Relaxed structures: Os(0001) on Ta-ended Ta2N(0001) (ε-Fe2N structure)

The metal film is strained to fit the substrate, and the learned potential PET-MAD placed it. DFT then relaxed the substrate's upper half and the film's two nearest planes, with the rest of the film rigid.

The interface (36 N, 88 Os and 72 Ta atoms), relaxed in r2SCAN+rVV10:
196
Lattice="5.2789 0 0 0 27.4301 0 0 0 28.0952" pbc="T T F"
N 2.64 1.524 5.5
N 0.001 3.048 5.5
N 0 6.095 5.5
N 2.64 7.62 5.5
N 2.64 10.667 5.5
N 0.001 12.191 5.5
N 0 15.239 5.5
N 2.64 16.763 5.5
N 2.64 19.81 5.5
N 0.001 21.335 5.5
N 0 24.382 5.5
N 2.64 25.906 5.5
Ta 3.474 0 6.427
Ta 0.903 1.564 6.427
Ta 3.543 3.007 6.427
Ta 0.834 4.572 6.427
Ta 3.543 6.136 6.427
Ta 0.903 7.578 6.427
Ta 3.474 9.143 6.427
Ta 0.903 10.707 6.427
Ta 3.543 12.15 6.427
Ta 0.834 13.715 6.427
Ta 3.543 15.279 6.427
Ta 0.903 16.722 6.427
Ta 3.474 18.287 6.427
Ta 0.903 19.851 6.427
Ta 3.543 21.293 6.427
Ta 0.834 22.858 6.427
Ta 3.543 24.422 6.427
Ta 0.903 25.865 6.427
N 0 0 7.675
N 2.64 4.571 7.675
N 0 9.143 7.675
N 2.64 13.715 7.675
N 0 18.287 7.675
N 2.64 22.858 7.675
Ta 1.759 0 8.859
Ta 4.399 1.523 8.859
Ta 1.76 3.049 8.859
Ta 4.398 4.572 8.859
Ta 1.76 6.095 8.859
Ta 4.399 7.62 8.859
Ta 1.759 9.143 8.859
Ta 4.4 10.667 8.859
Ta 1.76 12.192 8.859
Ta 4.398 13.715 8.859
Ta 1.76 15.238 8.859
Ta 4.399 16.764 8.859
Ta 1.759 18.287 8.859
Ta 4.399 19.81 8.859
Ta 1.76 21.335 8.859
Ta 4.398 22.858 8.859
Ta 1.76 24.382 8.859
Ta 4.399 25.907 8.859
N 2.623 1.528 10.12
N 5.253 3.04 10.118
N 5.257 6.108 10.113
N 2.627 7.619 10.118
N 2.631 10.668 10.105
N 0.012 12.201 10.105
N 0.007 15.233 10.106
N 2.663 16.767 10.109
N 2.651 19.805 10.119
N 0.026 21.33 10.117
N 0.015 24.374 10.119
N 2.626 25.894 10.114
Ta 0.837 4.572 11.344
Ta 3.525 12.196 11.336
Ta 0.906 16.754 11.336
Ta 0.851 1.51 11.38
Ta 3.481 3.067 11.385
Ta 3.497 6.101 11.389
Ta 0.861 7.642 11.375
Ta 3.503 9.149 11.352
Ta 0.868 10.683 11.359
Ta 0.902 13.725 11.363
Ta 3.53 15.243 11.365
Ta 3.556 18.293 11.377
Ta 0.909 19.808 11.389
Ta 3.556 21.323 11.361
Ta 0.918 22.858 11.396
Ta 3.534 24.356 11.353
Ta 0.873 25.899 11.38
Ta 3.482 27.413 11.361
N 5.2 0.016 12.58
N 2.547 4.588 12.591
N 5.261 9.157 12.568
N 2.703 13.7 12.556
N 0.068 18.257 12.589
N 2.698 22.846 12.605
Ta 4.1 1.536 13.744
Ta 4.423 16.704 13.732
Ta 1.615 3.03 13.785
Ta 1.512 6.094 13.755
Ta 4.297 7.644 13.809
Ta 1.767 9.285 13.791
Ta 4.319 10.655 13.779
Ta 1.787 12.192 13.781
Ta 4.579 13.632 13.756
Ta 1.889 18.074 13.785
Ta 1.832 21.268 13.786
Ta 4.523 22.751 13.798
Ta 1.916 24.501 13.799
Ta 4.435 25.831 13.793
Ta 1.612 0.024 13.871
Ta 4.258 4.661 13.876
Ta 1.842 15.161 13.861
Ta 4.535 19.791 13.868
Os 5.263 11.32 16.04
Os 0.139 16.106 16.029
Os 4.103 18.48 16.04
Os 3.265 26.327 16.049
Os 4.846 1.19 16.104
Os 2.173 1.335 16.09
Os 3.5 3.549 16.062
Os 0.837 3.859 16.092
Os 2.49 6.275 16.061
Os 5.041 6.262 16.079
Os 1.05 8.558 16.086
Os 3.69 8.761 16.094
Os 2.575 11.17 16.068
Os 1.25 13.61 16.069
Os 3.828 13.779 16.149
Os 2.771 16.271 16.08
Os 1.445 18.872 16.12
Os 0.334 21.245 16.082
Os 3.061 21.156 16.062
Os 1.705 23.422 16.065
Os 4.364 23.827 16.094
Os 0.655 26.045 16.056
Os 3.414 0.435 18.239
Os 4.821 2.817 18.236
Os 3.637 5.307 18.246
Os 1.02 5.425 18.244
Os 2.391 7.83 18.244
Os 1.21 10.314 18.218
Os 3.87 10.387 18.246
Os 5.238 12.854 18.247
Os 4.082 15.365 18.24
Os 0.202 17.778 18.219
Os 2.834 17.868 18.248
Os 3.091 22.781 18.237
Os 1.926 25.228 18.213
Os 0.772 0.318 18.263
Os 2.166 2.92 18.264
Os 5.023 7.865 18.27
Os 2.596 12.797 18.253
Os 1.435 15.311 18.259
Os 4.308 20.252 18.252
Os 1.69 20.399 18.256
Os 0.442 22.855 18.259
Os 4.573 25.392 18.252
Os 2.064 1.225 20.361
Os 4.703 1.225 20.361
Os 0.864 3.719 20.361
Os 3.504 3.719 20.361
Os 2.304 6.212 20.361
Os 4.943 6.212 20.361
Os 1.104 8.706 20.361
Os 3.744 8.706 20.361
Os 2.544 11.2 20.361
Os 5.183 11.2 20.361
Os 1.344 13.693 20.361
Os 3.983 13.693 20.361
Os 0.144 16.187 20.361
Os 2.784 16.187 20.361
Os 1.584 18.681 20.361
Os 4.223 18.681 20.361
Os 0.384 21.174 20.361
Os 3.024 21.174 20.361
Os 1.824 23.668 20.361
Os 4.463 23.668 20.361
Os 0.624 26.161 20.361
Os 3.264 26.161 20.361
Os 0.704 0.394 22.517
Os 3.344 0.394 22.517
Os 2.144 2.887 22.517
Os 4.783 2.887 22.517
Os 0.944 5.381 22.517
Os 3.584 5.381 22.517
Os 2.384 7.875 22.517
Os 5.023 7.875 22.517
Os 1.184 10.368 22.517
Os 3.824 10.368 22.517
Os 2.624 12.862 22.517
Os 5.263 12.862 22.517
Os 1.424 15.356 22.517
Os 4.064 15.356 22.517
Os 0.224 17.849 22.517
Os 2.864 17.849 22.517
Os 1.664 20.343 22.517
Os 4.303 20.343 22.517
Os 0.464 22.837 22.517
Os 3.104 22.837 22.517
Os 1.904 25.33 22.517
Os 4.543 25.33 22.517

The strained film alone (88 Os atoms), relaxed in r2SCAN+rVV10:
88
Lattice="5.2789 0 0 0 27.4301 0 0 0 28.0952" pbc="T T F"
Os 4.698 1.165 16.15
Os 4.214 18.6 16.147
Os 1.821 23.587 16.146
Os 2.075 1.32 16.167
Os 3.501 3.694 16.158
Os 0.867 3.759 16.165
Os 2.311 6.196 16.157
Os 4.957 6.266 16.162
Os 1.103 8.702 16.16
Os 3.739 8.709 16.162
Os 2.547 11.199 16.158
Os 5.194 11.236 16.165
Os 1.335 13.642 16.154
Os 3.986 13.739 16.165
Os 0.142 16.148 16.153
Os 2.792 16.251 16.166
Os 1.587 18.759 16.169
Os 3.02 21.128 16.151
Os 0.391 21.245 16.166
Os 4.474 23.764 16.169
Os 0.626 26.129 16.154
Os 3.264 26.222 16.164
Os 0.73 0.35 18.222
Os 3.362 0.399 18.224
Os 4.804 2.84 18.226
Os 2.162 2.893 18.226
Os 3.611 5.347 18.222
Os 0.965 5.374 18.225
Os 2.403 7.843 18.224
Os 5.04 7.86 18.226
Os 1.207 10.349 18.224
Os 3.844 10.341 18.224
Os 0.002 12.848 18.225
Os 2.642 12.828 18.226
Os 1.442 15.308 18.223
Os 4.081 15.353 18.224
Os 0.244 17.802 18.225
Os 2.881 17.851 18.225
Os 4.323 20.286 18.224
Os 1.683 20.354 18.224
Os 0.483 22.845 18.224
Os 3.127 22.788 18.224
Os 1.926 25.275 18.226
Os 4.564 25.344 18.226
Os 2.064 1.225 20.361
Os 4.703 1.225 20.361
Os 0.864 3.719 20.361
Os 3.504 3.719 20.361
Os 2.304 6.212 20.361
Os 4.943 6.212 20.361
Os 1.104 8.706 20.361
Os 3.744 8.706 20.361
Os 2.544 11.2 20.361
Os 5.183 11.2 20.361
Os 1.344 13.693 20.361
Os 3.983 13.693 20.361
Os 0.144 16.187 20.361
Os 2.784 16.187 20.361
Os 1.584 18.681 20.361
Os 4.223 18.681 20.361
Os 0.384 21.174 20.361
Os 3.024 21.174 20.361
Os 1.824 23.668 20.361
Os 4.463 23.668 20.361
Os 0.624 26.161 20.361
Os 3.264 26.161 20.361
Os 0.704 0.394 22.517
Os 3.344 0.394 22.517
Os 2.144 2.887 22.517
Os 4.783 2.887 22.517
Os 0.944 5.381 22.517
Os 3.584 5.381 22.517
Os 2.384 7.875 22.517
Os 5.023 7.875 22.517
Os 1.184 10.368 22.517
Os 3.824 10.368 22.517
Os 2.624 12.862 22.517
Os 5.263 12.862 22.517
Os 1.424 15.356 22.517
Os 4.064 15.356 22.517
Os 0.224 17.849 22.517
Os 2.864 17.849 22.517
Os 1.664 20.343 22.517
Os 4.303 20.343 22.517
Os 0.464 22.837 22.517
Os 3.104 22.837 22.517
Os 1.904 25.33 22.517
Os 4.543 25.33 22.517

The substrate's slab alone (36 N and 72 Ta atoms), relaxed in r2SCAN+rVV10:
108
Lattice="5.2789 0 0 0 27.4301 0 0 0 28.0952" pbc="T T F"
N 2.64 1.524 5.5
N 0.001 3.048 5.5
N 0 6.095 5.5
N 2.64 7.62 5.5
N 2.64 10.667 5.5
N 0.001 12.191 5.5
N 0 15.239 5.5
N 2.64 16.763 5.5
N 2.64 19.81 5.5
N 0.001 21.335 5.5
N 0 24.382 5.5
N 2.64 25.906 5.5
Ta 3.474 0 6.427
Ta 0.903 1.564 6.427
Ta 3.543 3.007 6.427
Ta 0.834 4.572 6.427
Ta 3.543 6.136 6.427
Ta 0.903 7.578 6.427
Ta 3.474 9.143 6.427
Ta 0.903 10.707 6.427
Ta 3.543 12.15 6.427
Ta 0.834 13.715 6.427
Ta 3.543 15.279 6.427
Ta 0.903 16.722 6.427
Ta 3.474 18.287 6.427
Ta 0.903 19.851 6.427
Ta 3.543 21.293 6.427
Ta 0.834 22.858 6.427
Ta 3.543 24.422 6.427
Ta 0.903 25.865 6.427
N 0 0 7.675
N 2.64 4.571 7.675
N 0 9.143 7.675
N 2.64 13.715 7.675
N 0 18.287 7.675
N 2.64 22.858 7.675
Ta 1.759 0 8.859
Ta 4.399 1.523 8.859
Ta 1.76 3.049 8.859
Ta 4.398 4.572 8.859
Ta 1.76 6.095 8.859
Ta 4.399 7.62 8.859
Ta 1.759 9.143 8.859
Ta 4.4 10.667 8.859
Ta 1.76 12.192 8.859
Ta 4.398 13.715 8.859
Ta 1.76 15.238 8.859
Ta 4.399 16.764 8.859
Ta 1.759 18.287 8.859
Ta 4.399 19.81 8.859
Ta 1.76 21.335 8.859
Ta 4.398 22.858 8.859
Ta 1.76 24.382 8.859
Ta 4.399 25.907 8.859
N 2.64 1.524 10.122
N 0 3.047 10.122
N 0 6.096 10.122
N 2.639 7.619 10.122
N 2.64 10.668 10.122
N 0 12.191 10.122
N 0 15.239 10.122
N 2.639 16.762 10.122
N 2.64 19.811 10.122
N 0 21.334 10.122
N 0 24.383 10.122
N 2.639 25.906 10.122
Ta 3.531 0 11.357
Ta 0.874 1.513 11.361
Ta 3.514 3.059 11.361
Ta 0.892 4.571 11.357
Ta 3.514 6.084 11.361
Ta 0.874 7.63 11.361
Ta 3.531 9.143 11.357
Ta 0.874 10.656 11.361
Ta 3.514 12.202 11.361
Ta 0.892 13.715 11.357
Ta 3.514 15.228 11.361
Ta 0.874 16.774 11.361
Ta 3.531 18.286 11.357
Ta 0.874 19.799 11.361
Ta 3.514 21.345 11.361
Ta 0.892 22.858 11.357
Ta 3.514 24.371 11.361
Ta 0.874 25.917 11.361
N 5.274 0 12.605
N 2.635 4.572 12.605
N 5.274 9.143 12.605
N 2.635 13.715 12.605
N 5.274 18.287 12.605
N 2.635 22.858 12.605
Ta 1.832 0 13.73
Ta 4.347 1.597 13.721
Ta 1.708 2.974 13.722
Ta 4.471 4.572 13.73
Ta 1.708 6.169 13.721
Ta 4.347 7.546 13.722
Ta 1.832 9.143 13.73
Ta 4.347 10.74 13.721
Ta 1.708 12.118 13.722
Ta 4.471 13.715 13.73
Ta 1.708 15.312 13.721
Ta 4.347 16.69 13.722
Ta 1.832 18.287 13.73
Ta 4.347 19.884 13.721
Ta 1.708 21.261 13.722
Ta 4.471 22.858 13.73
Ta 1.708 24.456 13.721
Ta 4.347 25.833 13.721

The strained film alone (88 Os atoms), relaxed in r2SCAN+rVV10:
88
Lattice="5.2789 0 0 0 27.4301 0 0 0 28.0952" pbc="T T F"
Os 1.751 1.738 16.127
Os 4.39 1.738 16.127
Os 0.551 4.232 16.127
Os 3.19 4.232 16.127
Os 1.991 6.725 16.127
Os 4.63 6.725 16.127
Os 0.791 9.219 16.127
Os 3.43 9.219 16.127
Os 2.231 11.713 16.127
Os 4.87 11.713 16.127
Os 1.031 14.206 16.127
Os 3.67 14.206 16.127
Os 2.471 16.7 16.127
Os 5.11 16.7 16.127
Os 1.271 19.193 16.127
Os 3.91 19.193 16.127
Os 0.071 21.687 16.127
Os 2.71 21.687 16.127
Os 1.511 24.181 16.127
Os 4.15 24.181 16.127
Os 0.311 26.674 16.127
Os 2.95 26.674 16.127
Os 0.409 0.877 18.195
Os 3.048 0.877 18.195
Os 1.849 3.37 18.195
Os 4.488 3.37 18.195
Os 0.649 5.864 18.195
Os 3.288 5.864 18.195
Os 2.088 8.357 18.195
Os 4.728 8.357 18.195
Os 0.889 10.851 18.195
Os 3.528 10.851 18.195
Os 2.328 13.345 18.195
Os 4.968 13.345 18.195
Os 1.129 15.839 18.195
Os 3.768 15.839 18.195
Os 2.568 18.332 18.195
Os 5.208 18.332 18.195
Os 1.369 20.826 18.195
Os 4.008 20.826 18.195
Os 0.169 23.319 18.195
Os 2.808 23.319 18.195
Os 1.609 25.813 18.195
Os 4.248 25.813 18.195
Os 1.747 1.738 20.327
Os 4.387 1.738 20.327
Os 0.548 4.231 20.327
Os 3.187 4.231 20.327
Os 1.987 6.725 20.327
Os 4.627 6.725 20.327
Os 0.788 9.219 20.327
Os 3.427 9.219 20.327
Os 2.227 11.712 20.327
Os 4.867 11.712 20.327
Os 1.027 14.206 20.327
Os 3.667 14.206 20.327
Os 2.467 16.7 20.327
Os 5.107 16.7 20.327
Os 1.267 19.193 20.327
Os 3.907 19.193 20.327
Os 0.068 21.687 20.327
Os 2.707 21.687 20.327
Os 1.507 24.18 20.327
Os 4.147 24.18 20.327
Os 0.308 26.674 20.327
Os 2.947 26.674 20.327
Os 0.388 0.906 22.483
Os 3.027 0.906 22.483
Os 1.827 3.4 22.483
Os 4.467 3.4 22.483
Os 0.628 5.894 22.483
Os 3.267 5.894 22.483
Os 2.067 8.387 22.483
Os 4.707 8.387 22.483
Os 0.868 10.881 22.483
Os 3.507 10.881 22.483
Os 2.307 13.375 22.483
Os 4.947 13.375 22.483
Os 1.108 15.868 22.483
Os 3.747 15.868 22.483
Os 2.547 18.362 22.483
Os 5.187 18.362 22.483
Os 1.347 20.856 22.483
Os 3.987 20.856 22.483
Os 0.148 23.349 22.483
Os 2.787 23.349 22.483
Os 1.587 25.843 22.483
Os 4.227 25.843 22.483
